Relaxed structures: P-6m2 MoP(10-10) on Cmcm CrB(111)

8 cells of MoP(10-10) on 5 of CrB(111), with [1-210] along [3-1-2]; the film is strained by +1.3% and −0.7% in the plane and −0.1% along its normal. The learned potential PET-MAD placed the film on the substrate, for up to three pairs of terminations. DFT then relaxed up to 6 Å on each side of the interface, with the rest of the substrate held and the rest of the film rigid, and the same atoms of each slab alone.

The interface (60 B, 60 Cr, 40 Mo and 40 P atoms), relaxed in r2SCAN+rVV10:
200
Lattice="-5.1316 4.0279 0 -10.2546 -8.0559 0 0 0 38.4" pbc="T T F"
B -13.858 -4.721 7.162
B -9.755 -4.721 7.162
B -10.783 -0.693 7.162
B -6.679 -0.693 7.162
B -2.576 -0.693 7.162
Cr -11.847 -4.177 7.476
Cr -7.744 -4.177 7.476
Cr -8.772 -0.149 7.476
Cr -4.668 -0.149 7.476
Cr -0.565 -0.149 7.476
B -10.801 -6.008 7.63
B -11.829 -1.98 7.63
B -7.725 -1.98 7.63
B -3.622 -1.98 7.63
B -4.65 2.048 7.63
Cr -8.756 -6.669 7.76
Cr -9.784 -2.641 7.76
Cr -5.68 -2.641 7.76
Cr -6.708 1.387 7.76
Cr -2.605 1.387 7.76
B -11.786 -5.365 9.121
B -7.683 -5.365 9.121
B -8.71 -1.337 9.121
B -4.607 -1.337 9.121
B -5.635 2.691 9.121
Cr -13.865 -4.732 9.317
Cr -9.762 -4.732 9.317
Cr -10.79 -0.704 9.317
Cr -6.686 -0.704 9.317
Cr -2.583 -0.704 9.317
Cr -10.774 -7.201 9.64
Cr -11.803 -3.173 9.64
Cr -7.699 -3.173 9.64
Cr -8.727 0.855 9.64
Cr -4.623 0.855 9.64
B -8.731 -6.581 9.837
B -9.759 -2.553 9.837
B -5.656 -2.553 9.837
B -6.684 1.475 9.837
B -2.58 1.475 9.837
B -9.752 -5.868 11.093
B -10.78 -1.84 11.093
B -6.676 -1.84 11.093
B -2.573 -1.84 11.093
B -3.601 2.188 11.093
Cr -11.804 -5.26 11.251
Cr -7.7 -5.26 11.251
Cr -8.728 -1.232 11.251
Cr -4.625 -1.232 11.251
Cr -5.653 2.796 11.251
Cr -13.859 -3.688 11.652
Cr -9.756 -3.688 11.652
Cr -5.652 -3.688 11.652
Cr -6.68 0.34 11.652
Cr -2.576 0.34 11.652
B -10.779 -7.11 11.812
B -11.807 -3.083 11.812
B -7.704 -3.083 11.812
B -8.732 0.945 11.812
B -4.628 0.945 11.812
B -11.803 -6.389 13.063
B -12.831 -2.361 13.063
B -8.727 -2.361 13.063
B -4.624 -2.361 13.063
B -5.652 1.667 13.063
Cr -9.751 -5.783 13.222
Cr -10.779 -1.755 13.222
Cr -6.676 -1.755 13.222
Cr -2.572 -1.755 13.222
Cr -3.6 2.273 13.222
Cr -11.8 -4.201 13.647
Cr -7.698 -4.202 13.643
Cr -8.726 -0.173 13.645
Cr -4.626 -0.17 13.643
Cr -0.522 -0.171 13.642
B -13.851 -3.602 13.8
B -9.748 -3.607 13.803
B -5.648 -3.612 13.793
B -6.678 0.426 13.792
B -2.574 0.431 13.795
B -9.742 -6.9 15.043
B -10.778 -2.876 15.037
B -6.682 -2.887 15.026
B -7.704 1.142 15.044
B -3.594 1.151 15.056
Cr -11.793 -6.309 15.211
Cr -12.82 -2.274 15.213
Cr -8.727 -2.28 15.217
Cr -4.625 -2.284 15.198
Cr -5.646 1.74 15.217
Cr -13.84 -4.731 15.606
Cr -9.739 -4.722 15.643
Cr -10.77 -0.689 15.643
Cr -6.665 -0.705 15.602
Cr -2.561 -0.707 15.582
B -11.795 -4.12 15.801
B -7.701 -4.129 15.815
B -8.728 -0.096 15.8
B -4.623 -0.087 15.778
B -0.51 -0.08 15.775
B -12.82 -3.392 17.061
B -8.717 -3.378 17.085
B -4.61 -3.38 17.078
Cr -10.755 -2.738 17.13
Cr -6.638 -2.744 17.096
B -5.639 0.617 17.09
B -1.533 0.62 17.066
Cr -7.643 1.252 17.14
Cr -9.732 -6.799 17.165
Cr -3.584 1.211 17.203
Cr -4.604 -1.227 17.498
Cr -5.645 2.806 17.481
Cr -11.798 -5.261 17.573
Cr -7.67 -5.262 17.647
Cr -8.681 -1.214 17.602
B -13.875 -4.639 17.7
B -2.566 -0.603 17.657
B -9.795 -4.614 17.801
B -10.795 -0.558 17.848
B -6.674 -0.574 17.768
P -4.805 0.541 19.223
P -10.632 -6.975 19.291
P -11.345 -2.455 19.333
P -6.835 -1.979 19.265
P -2.286 -1.487 19.327
P -9.43 0.031 19.393
P -13.196 -4.96 19.477
P -8.77 -4.457 19.502
Mo -7.119 0.276 20.185
Mo -6.517 -4.229 20.293
Mo -4.576 -1.696 20.332
Mo -2.632 0.825 20.29
Mo -5.211 2.829 20.33
Mo -11 -4.713 20.366
Mo -13.565 -2.664 20.368
Mo -9.075 -2.161 20.377
P -8.079 -0.934 22.148
P -6.174 1.558 22.121
P -11.946 -5.989 22.178
P -7.452 -5.468 22.192
P -14.525 -3.972 22.194
P -10.024 -3.448 22.211
P -5.524 -2.942 22.168
P -3.603 -0.447 22.154
Mo -9.7 -5.725 23.101
Mo -12.269 -3.711 23.094
Mo -7.769 -3.204 23.091
Mo -10.341 -1.184 23.09
Mo -5.852 -0.688 23.077
Mo -1.369 -0.193 23.085
Mo -8.407 1.317 23.076
Mo -3.93 1.816 23.083
P -10.658 -6.985 24.954
P -13.223 -4.971 24.954
P -8.736 -4.468 24.954
P -11.301 -2.454 24.954
P -6.813 -1.95 24.954
P -2.325 -1.447 24.954
P -9.379 0.064 24.954
P -4.891 0.567 24.954
Mo -10.98 -4.718 25.881
Mo -6.492 -4.215 25.881
Mo -13.546 -2.704 25.881
Mo -9.058 -2.201 25.881
Mo -4.57 -1.697 25.881
Mo -7.136 0.317 25.881
Mo -2.648 0.82 25.881
Mo -5.213 2.834 25.881
P -11.94 -5.978 27.749
P -7.452 -5.475 27.749
P -14.506 -3.964 27.749
P -10.018 -3.461 27.749
P -5.53 -2.957 27.749
P -8.096 -0.943 27.749
P -3.608 -0.44 27.749
P -6.173 1.574 27.749
Mo -9.694 -5.727 28.669
Mo -12.26 -3.713 28.669
Mo -7.772 -3.209 28.669
Mo -10.338 -1.195 28.669
Mo -5.85 -0.692 28.669
Mo -1.362 -0.188 28.669
Mo -8.416 1.322 28.669
Mo -3.928 1.826 28.669
P -10.652 -6.987 30.573
P -13.218 -4.973 30.573
P -8.73 -4.469 30.573
P -11.296 -2.455 30.573
P -6.808 -1.952 30.573
P -2.32 -1.448 30.573
P -9.374 0.062 30.573
P -4.886 0.566 30.573
Mo -10.974 -4.721 31.269
Mo -6.486 -4.218 31.269
Mo -13.54 -2.707 31.269
Mo -9.052 -2.204 31.269
Mo -4.564 -1.7 31.269
Mo -7.129 0.314 31.269
Mo -2.641 0.817 31.269
Mo -5.207 2.831 31.269

The strained slab of P-6m2 MoP(10-10) alone (40 Mo and 40 P atoms), relaxed in r2SCAN+rVV10:
80
Lattice="-5.1316 4.0279 0 -10.2546 -8.0559 0 0 0 25.6" pbc="T T F"
P -10.653 -6.984 6.793
P -13.219 -4.97 6.793
P -8.731 -4.467 6.793
P -11.297 -2.453 6.793
P -6.809 -1.949 6.793
P -2.321 -1.446 6.793
P -9.375 0.065 6.793
P -4.887 0.568 6.793
Mo -10.975 -4.719 7.829
Mo -6.487 -4.215 7.829
Mo -13.541 -2.705 7.829
Mo -9.053 -2.201 7.829
Mo -4.565 -1.698 7.829
Mo -7.131 0.316 7.829
Mo -2.643 0.82 7.829
Mo -5.208 2.834 7.829
P -11.936 -5.978 9.649
P -7.448 -5.474 9.649
P -14.502 -3.964 9.649
P -10.014 -3.46 9.649
P -5.526 -2.957 9.649
P -8.092 -0.943 9.649
P -3.604 -0.439 9.649
P -6.17 1.575 9.649
Mo -9.692 -5.726 10.569
Mo -12.258 -3.712 10.569
Mo -7.77 -3.208 10.569
Mo -10.336 -1.194 10.569
Mo -5.848 -0.691 10.569
Mo -1.36 -0.187 10.569
Mo -8.414 1.323 10.569
Mo -3.925 1.827 10.569
P -10.653 -6.985 12.434
P -13.219 -4.971 12.434
P -8.731 -4.467 12.434
P -11.297 -2.453 12.434
P -6.809 -1.95 12.434
P -2.321 -1.446 12.434
P -9.374 0.064 12.434
P -4.886 0.568 12.434
Mo -10.975 -4.718 13.361
Mo -6.487 -4.214 13.361
Mo -13.541 -2.704 13.361
Mo -9.053 -2.2 13.361
Mo -4.565 -1.697 13.361
Mo -7.131 0.317 13.361
Mo -2.643 0.82 13.361
Mo -5.209 2.834 13.361
P -11.935 -5.978 15.229
P -7.447 -5.475 15.229
P -14.501 -3.964 15.229
P -10.013 -3.461 15.229
P -5.525 -2.957 15.229
P -8.091 -0.943 15.229
P -3.603 -0.44 15.229
P -6.169 1.574 15.229
Mo -9.69 -5.727 16.149
Mo -12.255 -3.713 16.149
Mo -7.767 -3.209 16.149
Mo -10.333 -1.195 16.149
Mo -5.845 -0.692 16.149
Mo -1.357 -0.188 16.149
Mo -8.411 1.322 16.149
Mo -3.923 1.826 16.149
P -10.648 -6.987 18.053
P -13.213 -4.973 18.053
P -8.726 -4.469 18.053
P -11.291 -2.455 18.053
P -6.803 -1.952 18.053
P -2.315 -1.448 18.053
P -9.369 0.062 18.053
P -4.881 0.566 18.053
Mo -10.969 -4.721 18.749
Mo -6.481 -4.217 18.749
Mo -13.535 -2.707 18.749
Mo -9.047 -2.203 18.749
Mo -4.559 -1.7 18.749
Mo -7.125 0.314 18.749
Mo -2.637 0.818 18.749
Mo -5.202 2.832 18.749
